Relaxed point defects in NSF (R-3)

Each is one defect in a periodic cell, named by the atoms that it adds and removes. Nearby atoms may have rearranged, and its site needn't be the most stable one. Unless it was free, the lattice is the bulk crystal's, which may come from another functional.

P in place of one S atom (F24N24PS23, charge -1), loosely relaxed in r2SCAN+rVV10:
72
Lattice="-5.0342 -8.7195 0 5.0342 -8.7195 0 0 -5.813 12.2099" pbc="T T T"
N -0.938 -12.766 0.031
N 1.568 -11.91 0.12
N -0.432 -10.162 0.126
S -0.851 -7.056 0.215
S 1.73 -5.973 0.166
S -0.504 -4.263 0.154
F 0.35 -1.595 1.064
F -3.318 -7.362 1.247
F -1.021 -16.163 1.646
F -0.744 -7.128 1.834
F 1.802 -5.947 1.812
F -0.602 -4.12 1.785
S -4.584 -10.234 2.75
N -1.502 -11.548 2.944
N -3.314 -9.309 2.933
S 3.306 -8.219 2.938
S -3.419 -7.677 2.899
N 0.893 -10.47 3.1
N 4.058 -9.612 3.062
N 0.64 -13.109 3.188
S -0.685 -10.203 3.208
S -0.949 -12.997 3.31
S 1.618 -11.858 3.355
N -1.378 -15.966 4.12
F -1.725 -5.421 4.127
F 0.48 -7.635 4.208
F 1.106 -4.586 4.289
F -0.849 -10.043 4.842
F -1.14 -12.974 4.945
F 1.797 -11.823 5.006
P -0.801 -16.411 5.527
N 0.784 -16.685 5.554
S 3.316 -14.289 5.762
S 0.324 -7.492 5.839
S 0.957 -4.747 5.919
N -1.208 -7.066 5.957
N 3.352 -8.875 6.147
N 1.314 -6.284 6.127
N -0.604 -4.484 6.119
S -3.578 -9.181 6.264
F -0.981 -15.171 6.436
N 0.446 -19.121 6.497
S 3.912 -10.204 6.738
F 0.736 -13.262 7.346
F -1.759 -11.311 7.342
F 1.061 -10.232 7.367
F 1.628 -17.354 7.853
F -1.143 -18.567 8.39
N -4.023 -13.4 9.049
S 0.598 -13.135 8.97
S -1.605 -11.371 8.975
S 1.018 -10.356 9.005
N 3.536 -14.249 9.089
N -0.952 -12.822 9.152
N 1.522 -11.849 9.222
N -0.561 -10.2 9.241
N 0.495 -7.277 9.183
S -3.43 -14.859 9.326
S 4.52 -12.998 9.261
S -1.072 -7.036 9.39
F 0.733 -19.093 10.43
F -1.738 -17.023 10.47
F 1.198 -16.075 10.461
F -0.579 -21.52 10.896
F 3.877 -15.79 11.036
F -3.237 -14.782 10.955
S 0.592 -18.968 12.068
S -1.536 -17.101 12.104
S 1.133 -16.209 12.11
N 0.727 -12.987 12.099
N 1.049 -10.351 12.145
N -1.394 -11.394 12.168

P in place of one S atom (F24N24PS23, charge +1), loosely relaxed in r2SCAN+rVV10:
72
Lattice="-5.0342 -8.7195 0 5.0342 -8.7195 0 0 -5.813 12.2099" pbc="T T T"
N 0.95 -4.656 0.002
N 0.506 -7.271 0.228
S -0.595 -4.31 0.182
S -1.073 -7.08 0.255
S 1.572 -6.083 0.346
F 0.522 -1.69 1.023
F 0.67 -15.873 1.486
F 3.323 -8.223 1.601
F -0.68 -4.135 1.83
F -1.394 -7.161 1.898
F 1.743 -5.972 1.981
S -4.401 -10.405 2.628
N -3.48 -9.105 2.823
S 1.118 -16.335 2.95
N -1.432 -11.252 2.859
N 1.112 -10.523 2.982
N 4.131 -10.128 3.015
S -0.408 -10.04 3.066
S 3.408 -8.754 3.11
N 0.442 -13.089 3.278
S 1.614 -12.008 3.33
S -1.11 -12.71 3.418
N -0.466 -16.292 3.645
F 0.725 -7.418 4.253
F -1.803 -5.515 4.295
F 1.124 -4.385 4.405
F -0.59 -9.772 4.678
F 1.85 -11.852 4.948
F -1.242 -12.438 5.023
P -0.378 -16.276 5.394
N 1.144 -16.465 5.749
F -0.782 -14.844 5.691
N -1.47 -17.299 5.889
S 3.399 -14.318 5.944
S 0.556 -7.364 5.907
S -4.042 -13.312 6.045
N -0.993 -7.06 6.081
N 0.547 -18.982 6.222
N 1.471 -6.096 6.227
N -0.591 -4.431 6.218
S -3.344 -9.144 6.31
S -1.01 -18.728 6.47
F 0.652 -13.371 7.436
F -1.769 -11.332 7.405
F 1.192 -10.268 7.396
F 1.721 -17.527 7.9
F -1.064 -18.401 8.061
S -1.584 -11.35 9.044
S 1.076 -10.398 9.04
S 0.571 -13.175 9.062
N 3.529 -14.292 9.189
N -4.049 -13.381 9.228
N -0.498 -10.198 9.239
N 0.531 -7.278 9.235
N -0.968 -12.808 9.263
N 1.529 -11.911 9.268
S -3.429 -14.838 9.443
S 4.478 -13.027 9.421
S -1.041 -7.079 9.434
F 0.589 -19.144 10.32
F -1.751 -17.103 10.342
F 1.17 -16.151 10.32
F 3.881 -15.9 11.084
F -3.265 -14.845 11.092
F 4.383 -12.886 11.069
S 0.526 -19.011 11.96
S -1.58 -17.15 11.977
S 1.084 -16.255 11.962
N -1.004 -18.624 12.184
N 1.512 -17.776 12.198
N -0.476 -16.014 12.193
N -1.534 -11.395 12.174

P in place of one S atom (F24N24PS23, atomic moments summing to 0.7 μB), loosely relaxed in r2SCAN+rVV10:
72
Lattice="-5.0342 -8.7195 0 5.0342 -8.7195 0 0 -5.813 12.2099" pbc="T T T"
N -0.947 -12.741 0.027
N 1.57 -11.905 0.087
N -0.418 -10.141 0.115
S -0.859 -7.069 0.178
S 1.732 -6.003 0.168
S -0.495 -4.276 0.16
F 0.333 -1.555 1.06
F -3.49 -7.066 1.349
F -1.012 -16.397 1.62
F -0.833 -7.19 1.825
F 1.843 -6.03 1.817
F -0.604 -4.111 1.799
S -4.625 -10.238 2.701
N -3.432 -9.126 2.819
S -3.427 -7.596 2.889
N -1.513 -11.428 2.978
S 3.274 -8.291 2.955
N 0.97 -10.518 3.1
N 4.047 -9.721 3.126
N 0.519 -13.139 3.191
S -1.058 -12.919 3.33
S -0.576 -10.167 3.25
S 1.587 -11.963 3.358
N -1.262 -16.029 4.05
F 0.535 -7.625 4.205
F -1.798 -5.503 4.174
F 1.051 -4.529 4.286
F -0.718 -10.021 4.887
F -1.237 -12.907 4.958
F 1.774 -11.922 4.995
N 0.838 -16.723 5.524
P -0.737 -16.42 5.512
S 3.322 -14.348 5.831
S 0.396 -7.485 5.851
S 0.942 -4.716 5.923
N -1.149 -7.112 5.987
N 3.376 -8.843 6.125
N 1.353 -6.242 6.107
N -0.629 -4.508 6.14
F -0.916 -15.131 6.333
S -3.56 -9.237 6.264
N 0.431 -19.149 6.465
S 3.903 -10.194 6.718
F 0.728 -13.235 7.34
F -1.767 -11.304 7.36
F 1.079 -10.222 7.379
F 1.63 -17.395 7.825
F -1.14 -18.552 8.344
S 0.601 -13.133 8.966
S -1.601 -11.366 8.993
S 1.028 -10.353 9.019
N 3.543 -14.251 9.122
N -4.018 -13.39 9.069
N -0.948 -12.818 9.164
N 1.527 -11.85 9.232
N 0.513 -7.271 9.183
S -3.421 -14.848 9.341
S 4.523 -12.998 9.295
N -0.551 -10.195 9.252
S -1.056 -7.04 9.395
F 0.685 -19.055 10.391
F -1.713 -17 10.447
F 1.208 -16.055 10.444
F -0.561 -21.528 10.935
F 3.896 -15.823 11.044
F -3.242 -14.782 10.982
S 0.58 -18.949 12.026
S -1.528 -17.073 12.078
S 1.145 -16.198 12.085
N 0.714 -13.014 12.114
N -1.392 -11.399 12.173
N 1.058 -10.378 12.182

One N vacancy (F24N23S24, charge +1), loosely relaxed in r2SCAN+rVV10:
71
Lattice="-5.034 -8.7192 0 5.034 -8.7192 0 0 -5.8128 12.2118" pbc="T T T"
N 1.525 -11.924 0.002
N -0.481 -10.177 0.009
N 0.527 -7.26 0.078
S -1.051 -7.065 0.207
S 1.6 -6.09 0.239
S -0.561 -4.287 0.156
F -4.297 -10.394 1.238
F 3.487 -8.218 1.308
F 0.825 -15.958 1.392
F -1.268 -7.189 1.845
F -0.634 -4.066 1.807
F 1.787 -6.065 1.888
S -4.377 -10.346 2.832
S 3.569 -8.501 2.885
S 0.903 -16.269 2.963
N 0.418 -13.073 3.087
N -1.523 -11.258 3.051
N 1.017 -10.49 3.056
N 4.149 -9.91 3.07
N -3.573 -8.972 3.14
S -1.138 -12.782 3.319
S 1.56 -11.976 3.299
S -0.495 -10.046 3.274
F 0.651 -7.487 4.229
F -1.817 -5.531 4.251
F 1.121 -4.424 4.261
F 1.714 -11.975 4.931
F -0.567 -9.907 4.907
F -1.214 -12.859 4.958
S 3.414 -14.273 5.9
S -4.007 -13.301 5.913
S 0.55 -7.357 5.88
N 0.526 -18.905 6.019
N -1.508 -17.194 5.957
N 0.984 -16.289 5.987
N -0.99 -7.011 6.085
N 1.499 -6.09 6.115
N -0.548 -4.393 6.115
S -0.554 -15.929 6.222
S 3.983 -9.987 6.244
S -3.43 -9.03 6.267
F 0.6 -13.326 7.287
F -1.78 -11.303 7.315
F 1.147 -10.266 7.299
F -0.635 -15.815 7.843
F -1.136 -18.776 7.87
F 1.712 -17.719 7.891
S 0.543 -13.176 8.931
S 1.062 -10.405 8.942
S -1.598 -11.34 8.956
N 3.537 -14.278 9.173
N -4.038 -13.373 9.17
N -0.991 -12.805 9.157
N 1.511 -11.923 9.152
N -0.507 -10.195 9.174
N 0.535 -7.268 9.193
S -3.42 -14.83 9.397
S 4.492 -13.012 9.378
S -1.035 -7.066 9.419
F 0.61 -19.095 10.325
F -1.696 -17.092 10.321
F 1.187 -16.075 10.365
F -0.611 -21.571 11.025
F -3.262 -14.833 11.048
F 3.925 -15.876 11.075
S 0.544 -18.975 11.962
S -1.569 -17.129 11.959
S 1.086 -16.218 12
N -0.989 -18.599 12.188
N -1.508 -11.366 12.178
N 0.982 -10.457 12.188

One N vacancy (F24N23S24, charge -1), loosely relaxed in r2SCAN+rVV10:
71
Lattice="-5.034 -8.7192 0 5.034 -8.7192 0 0 -5.8128 12.2118" pbc="T T T"
N -0.953 -12.895 0.008
N -0.642 -10.263 0.035
N 1.485 -11.855 0.052
N -1.528 -5.464 0.056
S -1.123 -6.993 0.226
S -0.417 -4.296 0.155
S 1.625 -6.361 0.27
F 2.433 -8.127 1.002
F -4.136 -10.295 1.172
F -3.642 -7.241 1.28
F -0.501 -4.047 1.819
F -1.083 -7.137 1.89
F 1.57 -6.066 1.876
S -0.938 -16.52 2.618
S -4.621 -10.179 2.802
S 1.159 -16.275 2.923
N 4.103 -9.431 2.889
N 0.901 -10.448 3.031
N 0.526 -13.067 3.098
N -1.565 -11.42 3.063
S -0.642 -10.122 3.232
N -3.475 -9.038 3.214
S -1.045 -12.898 3.317
S 1.572 -11.865 3.264
F 0.625 -7.494 4.229
F -1.75 -5.459 4.259
F 1.159 -4.444 4.282
F 1.767 -11.859 4.911
F -0.707 -9.928 4.877
F -1.129 -12.988 4.973
S 3.446 -14.246 5.895
S -3.963 -13.322 5.917
S 0.547 -7.373 5.858
N 0.54 -18.92 6.142
N -1.5 -17.227 6.052
N 0.988 -16.304 6.115
N -0.989 -6.995 6.079
N 1.513 -6.123 6.112
N -0.498 -4.39 6.145
S -0.558 -15.956 6.254
S 3.997 -10.004 6.316
S -3.427 -9.039 6.351
F 0.605 -13.329 7.283
F -1.773 -11.328 7.307
F 1.145 -10.244 7.347
F -0.688 -15.751 7.892
F -1.152 -18.818 7.965
F 1.752 -17.748 7.998
S 0.54 -13.195 8.936
S -1.608 -11.376 8.96
S 1.04 -10.426 8.994
N -4.027 -13.415 9.134
N -0.998 -12.837 9.144
N 3.534 -14.269 9.167
N 1.499 -11.942 9.157
N -0.533 -10.226 9.189
N 0.496 -7.299 9.155
S -3.434 -14.883 9.354
S 4.515 -13.027 9.397
S -1.069 -7.069 9.406
F -1.761 -17.26 10.338
F 0.702 -19.138 10.387
F 1.062 -16.037 10.403
F -0.54 -21.624 11.028
F 3.89 -15.898 11.033
F -3.246 -14.895 10.982
S 0.609 -18.978 12.04
S -1.649 -17.286 11.996
S 0.946 -16.172 12.057
N 0.391 -13.141 12.129
N 1.036 -10.625 12.122

One N vacancy (F24N23S24, atomic moments summing to 0.7 μB), loosely relaxed in r2SCAN+rVV10:
71
Lattice="-5.034 -8.7192 0 5.034 -8.7192 0 0 -5.8128 12.2118" pbc="T T T"
N -0.999 -12.821 -0.001
N 1.49 -11.91 0.007
S -1.075 -7.032 0.227
S 1.58 -6.105 0.167
S -0.555 -4.262 0.172
F 2.98 -8.531 1.131
F -4.288 -10.348 1.225
F 1.083 -15.875 1.432
F 1.771 -6.083 1.806
F -0.611 -4.078 1.811
F -1.119 -7.134 1.866
S 3.59 -8.3 2.66
S -4.461 -10.249 2.864
S 1.17 -16.225 3.045
N -1.522 -11.377 3.04
N 0.965 -10.452 3.028
N 0.53 -13.066 3.096
N 4.11 -9.751 3.062
S -0.575 -10.1 3.236
N -3.439 -9.019 3.159
S -1.039 -12.869 3.305
S 1.599 -11.89 3.284
F 0.626 -7.474 4.223
F -1.744 -5.439 4.25
F 1.141 -4.439 4.268
F 1.759 -11.878 4.925
F -0.649 -9.923 4.873
F -1.15 -12.956 4.951
S 3.44 -14.232 5.891
S -3.973 -13.301 5.91
S 0.545 -7.351 5.862
N 0.523 -18.9 6.095
N -1.5 -17.18 6.099
N 0.996 -16.292 6.113
N -0.993 -6.981 6.072
N 1.509 -6.099 6.112
N -0.507 -4.372 6.145
S -0.54 -15.927 6.327
S 3.983 -9.978 6.302
S -3.431 -9.036 6.344
F 0.606 -13.317 7.295
F -1.773 -11.322 7.302
F 1.126 -10.264 7.292
F -1.156 -18.852 7.94
F 1.733 -17.773 7.986
F -0.609 -15.778 7.967
S 0.54 -13.168 8.937
S -1.607 -11.345 8.945
S 1.043 -10.396 8.934
N 0.516 -7.275 9.146
N 3.532 -14.267 9.152
N -4.036 -13.385 9.151
N -0.996 -12.806 9.157
N 1.5 -11.909 9.154
N -0.527 -10.193 9.165
S -3.429 -14.849 9.363
S 4.499 -13.014 9.382
S -1.054 -7.063 9.37
F -1.765 -17.169 10.337
F 1.124 -16.095 10.342
F 0.611 -19.129 10.35
F -0.591 -21.602 11.026
F 3.891 -15.912 11.011
F -3.262 -14.868 11.005
S 0.541 -18.988 11.993
S -1.618 -17.177 11.98
S 1.026 -16.213 11.986
N -0.546 -16.018 12.205
N 0.489 -13.06 12.181
N -1.523 -11.333 12.193
N 0.973 -10.455 12.151

O in place of one N atom (F24N23OS24, charge +1), loosely relaxed in r2SCAN+rVV10:
72
Lattice="-5.0342 -8.7195 0 5.0342 -8.7195 0 0 -5.813 12.2098" pbc="T T T"
N 0.507 -7.259 0.025
N 0.99 -4.646 0.006
S -1.062 -7.05 0.19
S 1.596 -6.104 0.21
S -0.549 -4.278 0.201
F 1.004 -16.077 1.255
F -4.368 -10.363 1.253
F 3.279 -8.481 1.281
F -1.243 -7.203 1.845
F 1.813 -6.151 1.857
F -0.614 -4.086 1.852
S 1.077 -16.22 2.844
S -4.428 -10.278 2.856
S 3.364 -8.586 2.871
N 0.464 -13.076 3.033
N -1.473 -11.251 3.03
N 1.074 -10.487 3.042
O -0.578 -16.066 3.058
N 4.096 -9.928 3.115
N -3.543 -8.954 3.125
S -1.096 -12.782 3.264
S 1.606 -11.986 3.274
S -0.444 -10.047 3.275
F 0.655 -7.483 4.247
F -1.798 -5.536 4.248
F 1.136 -4.417 4.247
F -1.177 -12.904 4.897
F 1.74 -11.994 4.907
F -0.51 -9.93 4.907
S 3.43 -14.254 5.9
S -3.993 -13.278 5.899
S 0.563 -7.335 5.901
N 0.523 -18.882 6.042
N -1.506 -17.161 6.029
N 0.991 -16.264 6.04
N -0.977 -6.991 6.105
N 1.511 -6.066 6.117
N -0.535 -4.37 6.1
S -0.544 -15.902 6.29
S 3.986 -9.953 6.293
S -3.431 -9.009 6.29
F 0.603 -13.31 7.299
F -1.765 -11.299 7.295
F 1.156 -10.258 7.3
F -1.12 -18.773 7.92
F 1.737 -17.729 7.917
F -0.608 -15.804 7.918
S 0.535 -13.153 8.941
S -1.598 -11.322 8.937
S 1.051 -10.392 8.941
N 3.524 -14.262 9.171
N -4.046 -13.359 9.177
N -1.002 -12.788 9.161
N 1.507 -11.905 9.167
N -0.516 -10.17 9.164
N 0.525 -7.259 9.174
S -3.435 -14.819 9.394
S 4.485 -13.004 9.393
S -1.045 -7.052 9.393
F 0.589 -19.103 10.329
F -1.748 -17.113 10.33
F 1.145 -16.089 10.326
F -0.615 -21.585 11.045
F 3.898 -15.895 11.045
F -3.282 -14.836 11.046
S 0.531 -18.966 11.964
S -1.597 -17.133 11.966
S 1.056 -16.208 11.961
N -1.003 -18.598 12.199
N 1.506 -17.721 12.198
N -0.51 -15.985 12.196
N -1.512 -11.345 12.201

O in place of one N atom (F24N23OS24, charge -1), loosely relaxed in r2SCAN+rVV10:
72
Lattice="-5.0342 -8.7195 0 5.0342 -8.7195 0 0 -5.813 12.2098" pbc="T T T"
N 1.623 -11.779 0.036
N -0.389 -10.069 0.043
N -0.875 -12.683 0.064
S -0.976 -7.008 0.204
S 1.668 -6.007 0.177
S -0.5 -4.232 0.265
F 3.523 -8.166 0.914
F 0.631 -1.765 1.138
F 1.03 -15.892 1.292
F -1.058 -7.172 1.834
F 1.858 -6.01 1.804
F -0.542 -4.235 1.902
S 2.711 -8.959 2.105
N 3.742 -10.031 2.736
S -4.804 -10.234 2.822
S 1.021 -16.146 2.967
N -3.792 -9 3.027
N 0.567 -13.11 3.086
N -1.523 -11.5 3.079
O -0.368 -15.811 3.31
S -1.014 -13.005 3.288
N 0.913 -10.51 3.382
S -0.648 -10.212 3.408
S 1.583 -11.951 3.451
F 0.59 -7.551 4.24
F -1.7 -5.54 4.247
F 1.155 -4.491 4.236
F -1.119 -13.124 4.935
F -0.878 -10.059 5.042
F 1.714 -12.125 5.102
S -3.96 -13.34 5.871
S 0.567 -7.394 5.873
S -1.577 -5.566 5.883
N -1.522 -17.211 5.989
N 0.504 -18.921 6.114
N 0.966 -16.306 6.138
N -0.967 -7.023 6.114
N 1.529 -6.138 6.08
N -0.491 -4.414 6.112
S -0.582 -15.943 6.232
S 3.966 -9.985 6.264
S -3.459 -9.042 6.327
F 1.107 -10.272 7.288
F 0.602 -13.348 7.359
F -1.775 -11.363 7.354
F -1.215 -18.793 7.923
F -0.753 -15.768 7.877
F 1.749 -17.802 7.98
S 1.056 -10.383 8.935
S 0.556 -13.158 8.994
S -1.595 -11.338 8.993
N 3.552 -14.238 9.099
N -4.009 -13.35 9.092
N 0.549 -7.239 9.13
N -0.973 -12.793 9.227
N 1.519 -11.891 9.162
N -0.513 -10.182 9.175
S 4.524 -12.978 9.293
S -1.028 -7.033 9.305
S -3.412 -14.805 9.389
F 1.041 -16.228 10.217
F 0.729 -19.09 10.44
F -1.789 -17.013 10.486
F -0.595 -21.496 10.912
F 3.877 -15.92 10.935
F -3.342 -14.769 11.024
S 1.163 -16.097 11.889
S 0.666 -18.86 12.084
S -1.49 -17.029 12.121
N 0.606 -12.998 12.195
N -1.446 -11.315 12.194
N 1.031 -10.369 12.177

O in place of one N atom (F24N23OS24, atomic moments summing to 0.7 μB), loosely relaxed in r2SCAN+rVV10:
72
Lattice="-5.0342 -8.7195 0 5.0342 -8.7195 0 0 -5.813 12.2098" pbc="T T T"
N -0.985 -12.785 0.009
N 1.516 -11.911 0.004
N -0.497 -10.177 0.008
S -0.969 -7.057 0.092
S 1.651 -6.071 0.134
S -0.517 -4.272 0.159
F -4.444 -10.28 1.25
F 3.304 -8.404 1.192
F 1.211 -15.959 1.386
F -0.987 -7.257 1.732
F 1.729 -6.115 1.777
F -0.59 -4.126 1.8
S 3.195 -8.398 2.84
S -4.586 -10.224 2.887
N -1.523 -11.424 3.039
N 0.967 -10.539 3.02
S -3.506 -7.531 2.953
N 0.505 -13.151 3.069
N 4.016 -9.79 3.133
N -3.436 -9.054 3.138
O -1.031 -15.958 3.208
S -0.563 -10.165 3.243
S -1.069 -12.937 3.27
S 1.58 -11.989 3.273
F 0.567 -7.479 4.258
F -1.744 -5.464 4.283
F 1.126 -4.452 4.268
F -1.168 -13.041 4.914
F 1.735 -11.967 4.916
F -0.625 -9.986 4.882
S 3.44 -14.215 5.932
S -3.971 -13.3 5.909
S 0.526 -7.344 5.901
N 0.524 -18.889 6.107
N -1.515 -17.187 6.117
N 0.976 -16.279 6.075
N -1.006 -6.966 6.137
N 1.503 -6.099 6.122
N -0.502 -4.357 6.157
S -0.561 -15.918 6.3
S 3.984 -9.975 6.331
S -3.438 -9.012 6.326
F 0.609 -13.288 7.255
F -1.763 -11.289 7.28
F 1.143 -10.243 7.259
F -0.61 -15.745 7.942
F -1.129 -18.835 7.974
F 1.749 -17.721 7.968
S 0.556 -13.147 8.895
S -1.587 -11.316 8.92
S 1.067 -10.376 8.901
N -0.978 -12.779 9.126
N 1.521 -11.89 9.112
N -0.502 -10.167 9.137
N 3.547 -14.25 9.166
N -4.023 -13.364 9.166
N 0.533 -7.253 9.163
S -3.416 -14.825 9.388
S 4.511 -12.995 9.392
S -1.039 -7.047 9.38
F 0.603 -19.104 10.344
F -1.757 -17.118 10.36
F 1.16 -16.075 10.354
F -0.577 -21.582 11.036
F 3.9 -15.903 11.021
F -3.269 -14.84 11.033
S 0.546 -18.973 11.987
S -1.588 -17.134 12
S 1.072 -16.206 11.995
N 0.599 -13.045 12.046
N 1.02 -10.426 12.139
N -1.461 -11.361 12.155

O in place of one N atom (F24N23OS24, charge +1), relaxed in HSE06:
72
Lattice="-5.0342 -8.7195 0 5.0342 -8.7195 0 0 -5.813 12.2098" pbc="T T T"
N 0.511 -7.233 0.024
N 0.962 -4.654 0.007
S -1.047 -7.052 0.184
S 1.587 -6.088 0.206
S -0.564 -4.293 0.194
F 0.988 -16.059 1.279
F -4.35 -10.357 1.277
F 3.284 -8.49 1.3
F -1.232 -7.217 1.802
F 1.81 -6.127 1.822
F -0.643 -4.097 1.811
S 1.049 -16.208 2.843
S -4.411 -10.271 2.855
S 3.385 -8.602 2.864
O -0.578 -16.095 3.049
N 0.464 -13.056 3.03
N -1.458 -11.27 3.025
N 1.049 -10.497 3.033
N 4.124 -9.923 3.104
N -3.568 -8.935 3.107
S -1.083 -12.787 3.259
S 1.593 -11.972 3.268
S -0.456 -10.063 3.263
F 0.684 -7.477 4.289
F -1.794 -5.56 4.288
F 1.125 -4.404 4.289
F -1.169 -12.916 4.863
F 1.735 -11.978 4.871
F -0.529 -9.935 4.866
S 3.44 -14.275 5.907
S -4.012 -13.275 5.908
S 0.582 -7.319 5.91
N -1.488 -17.178 6.033
N 0.966 -16.27 6.045
N 0.526 -18.853 6.052
N -0.946 -6.985 6.111
N 1.498 -6.045 6.125
N -0.541 -4.397 6.106
S -0.556 -15.917 6.296
S 4 -9.956 6.292
S -3.44 -8.989 6.294
F 0.622 -13.3 7.338
F -1.757 -11.317 7.333
F 1.143 -10.248 7.34
F -1.113 -18.785 7.892
F 1.737 -17.707 7.893
F -0.628 -15.805 7.895
S 0.548 -13.141 8.948
S -1.591 -11.338 8.944
S 1.04 -10.387 8.951
N 3.542 -14.28 9.164
N -4.074 -13.364 9.171
N -0.974 -12.779 9.165
N 1.488 -11.888 9.173
N -0.517 -10.199 9.169
N 0.529 -7.228 9.167
S -3.443 -14.798 9.388
S 4.469 -13.017 9.385
S -1.03 -7.056 9.383
F 0.615 -19.1 10.367
F -1.75 -17.138 10.369
F 1.133 -16.073 10.365
F -3.285 -14.813 11.008
F 4.395 -12.872 11.006
F -1.123 -7.188 11.003
S 0.548 -18.954 11.972
S -1.587 -17.153 11.973
S 1.04 -16.204 11.97
N -0.973 -18.593 12.203
N 1.49 -17.702 12.202
N -0.514 -16.013 12.2
N -1.496 -11.363 12.196

O in place of one N atom (F24N23OS24, atomic moments summing to 0.7 μB), loosely relaxed in HSE06:
72
Lattice="-5.0342 -8.7195 0 5.0342 -8.7195 0 0 -5.813 12.2098" pbc="T T T"
N -0.959 -12.781 0.008
N 1.505 -11.894 0.006
N -0.5 -10.202 0.01
S -0.953 -7.061 0.094
S 1.641 -6.048 0.131
S -0.531 -4.291 0.156
F 3.317 -8.423 1.225
F -4.433 -10.269 1.27
F 1.204 -15.939 1.424
F -0.988 -7.269 1.702
F 1.731 -6.098 1.743
F -0.602 -4.136 1.767
S 3.212 -8.418 2.846
S -4.577 -10.214 2.88
N -1.51 -11.446 3.033
N 0.941 -10.542 3.018
S -3.513 -7.517 2.965
N 0.511 -13.123 3.063
N 4.036 -9.789 3.127
N -3.473 -9.034 3.134
O -1.038 -15.98 3.221
S -0.58 -10.185 3.237
S -1.051 -12.94 3.266
S 1.57 -11.968 3.269
F 0.581 -7.473 4.294
F -1.739 -5.474 4.315
F 1.116 -4.436 4.303
F -0.644 -10.003 4.846
F -1.156 -13.061 4.877
F 1.731 -11.946 4.881
S 3.454 -14.229 5.933
S -3.985 -13.299 5.912
S 0.537 -7.326 5.905
N 0.527 -18.868 6.111
N -1.502 -17.207 6.124
N 0.952 -16.286 6.082
N -0.982 -6.958 6.138
N 1.488 -6.082 6.123
N -0.503 -4.379 6.16
S -0.574 -15.938 6.3
S 4 -9.979 6.327
S -3.449 -8.997 6.325
F 0.628 -13.278 7.29
F -1.76 -11.312 7.316
F 1.128 -10.227 7.295
F -1.123 -18.847 7.939
F 1.742 -17.706 7.937
F -0.631 -15.752 7.91
S 0.569 -13.128 8.9
S -1.576 -11.335 8.924
S 1.05 -10.375 8.906
N -0.954 -12.774 9.129
N 1.507 -11.872 9.114
N -0.506 -10.193 9.141
N 3.563 -14.267 9.161
N -4.047 -13.371 9.16
N 0.537 -7.228 9.158
S -3.425 -14.808 9.382
S 4.5 -13.011 9.384
S -1.022 -7.049 9.371
F 0.626 -19.1 10.38
F -1.751 -17.138 10.395
F 1.152 -16.062 10.394
F -0.596 -21.592 10.997
F -3.27 -14.819 10.997
F -1.12 -7.194 10.98
S 0.56 -18.957 11.991
S -1.576 -17.153 12.005
S 1.057 -16.206 12.003
N 0.601 -13.013 12.041
N 0.995 -10.428 12.138
N -1.445 -11.382 12.159

O in place of one N atom (F24N23OS24, charge -1), loosely relaxed in HSE06:
72
Lattice="-5.0342 -8.7195 0 5.0342 -8.7195 0 0 -5.813 12.2098" pbc="T T T"
N 1.587 -11.785 0.009
N -0.415 -10.111 0.02
N -0.869 -12.692 0.057
S -0.968 -7.013 0.21
S 1.652 -6.008 0.186
S -0.514 -4.255 0.265
F 3.564 -8.175 0.93
F 0.671 -1.739 1.187
F 1.039 -15.871 1.323
F -1.059 -7.181 1.808
F 1.844 -6.006 1.782
F -0.555 -4.235 1.873
S 2.749 -8.968 2.104
N 3.806 -10.002 2.745
S -4.759 -10.209 2.819
S 1.022 -16.139 2.962
N -3.775 -8.973 3.037
N 0.575 -13.073 3.085
N -1.505 -11.505 3.076
O -0.346 -15.78 3.319
S -0.992 -12.991 3.28
N 0.886 -10.506 3.39
S -0.663 -10.218 3.417
S 1.574 -11.92 3.458
F 0.616 -7.543 4.279
F -1.698 -5.555 4.281
F 1.137 -4.477 4.271
F -1.114 -13.136 4.892
F -0.901 -10.077 5.019
F 1.699 -12.101 5.076
S -3.977 -13.335 5.875
S 0.579 -7.375 5.879
S -1.562 -5.581 5.887
N -1.513 -17.227 6.007
N 0.5 -18.894 6.106
N 0.933 -16.31 6.137
N -0.943 -7.016 6.121
N 1.512 -6.116 6.086
N -0.495 -4.436 6.12
S -0.601 -15.958 6.237
S 1.558 -17.743 6.321
S 3.975 -9.99 6.262
F 1.099 -10.262 7.324
F 0.627 -13.338 7.391
F -1.768 -11.389 7.383
F -1.201 -18.82 7.889
F 1.739 -17.787 7.943
F -0.77 -15.774 7.851
S 1.038 -10.383 8.937
S 0.574 -13.144 8.995
S -1.582 -11.359 8.99
N 3.572 -14.257 9.101
N -4.039 -13.358 9.096
N 0.552 -7.215 9.132
N -0.945 -12.789 9.228
N 1.504 -11.874 9.166
N -0.517 -10.208 9.174
S 4.506 -12.989 9.292
S -1.01 -7.036 9.309
S -3.424 -14.788 9.386
F 1.036 -16.199 10.239
F 0.718 -19.092 10.455
F -1.788 -17.061 10.498
F -0.617 -21.505 10.884
F -1.151 -7.208 10.908
F -3.334 -14.757 10.993
S 1.12 -16.124 11.875
S 0.656 -18.866 12.066
S -1.501 -17.066 12.101
N 0.597 -12.983 12.198
N -1.435 -11.334 12.198
N 1.003 -10.393 12.181
